Relaxed structures: Fm-3m Rh(111) on I4/mmm MoSi2(110)

3 cells of Rh(111) on 1 of MoSi2(110), with [11-2] along [1-11]; the film is strained by −2.7% and −2.9% in the plane and +1.7% along its normal. The learned potential PET-MAD placed the film on the substrate, for up to three pairs of terminations. DFT then relaxed up to 6 Å on each side of the interface, with the rest of the substrate held and the rest of the film rigid, and the same atoms of each slab alone.

The interface (Mo6Rh18Si12), relaxed in r2SCAN+rVV10:
36
Lattice="4.5156 0 0 -2.251 3.9146 0 0 0 38.4" pbc="T T F"
Si 3.409 0.65 6.992
Si -1.139 3.278 6.995
Mo 1.136 1.962 7.077
Si 2.251 1.311 9.221
Si 0.015 2.605 9.221
Mo 0.001 0.001 9.263
Si 3.398 0.646 11.487
Mo 1.132 1.957 11.487
Si -1.134 3.268 11.487
Mo 0 0.001 13.732
Si 2.249 1.312 13.749
Si 0.015 2.604 13.749
Si 3.391 0.649 15.997
Mo 1.13 1.955 15.984
Si -1.128 3.263 15.999
Mo 0.019 0.037 18.16
Si 2.261 1.309 18.328
Si 0.017 2.614 18.331
Rh 0.766 1.255 20.408
Rh 3.015 2.571 20.372
Rh 0.78 3.86 20.401
Rh 2.262 1.237 22.668
Rh 0.004 2.541 22.667
Rh 2.268 3.849 22.674
Rh 3.759 1.229 24.874
Rh 1.505 2.531 24.874
Rh -0.747 3.836 24.873
Rh 0.748 1.223 27.102
Rh 3.008 2.528 27.102
Rh 0.753 3.832 27.102
Rh 2.25 1.216 29.299
Rh -0.005 2.521 29.299
Rh 2.255 3.826 29.299
Rh 3.757 1.218 31.486
Rh 1.502 2.523 31.486
Rh -0.754 3.828 31.486

The strained slab of Fm-3m Rh(111) alone (Rh18), relaxed in r2SCAN+rVV10:
18
Lattice="4.5156 0 0 -2.251 3.9146 0 0 0 24" pbc="T T F"
Rh 0.77 1.266 6.482
Rh 3.03 2.571 6.482
Rh 0.775 3.875 6.482
Rh 2.272 1.261 8.672
Rh 0.017 2.566 8.672
Rh 2.277 3.871 8.672
Rh 3.78 1.266 10.878
Rh 1.524 2.571 10.878
Rh -0.731 3.876 10.878
Rh 0.763 1.255 13.113
Rh 3.023 2.56 13.113
Rh 0.767 3.864 13.113
Rh 2.265 1.248 15.309
Rh 0.01 2.553 15.309
Rh 2.27 3.858 15.309
Rh 3.772 1.25 17.496
Rh 1.517 2.555 17.496
Rh -0.739 3.86 17.496
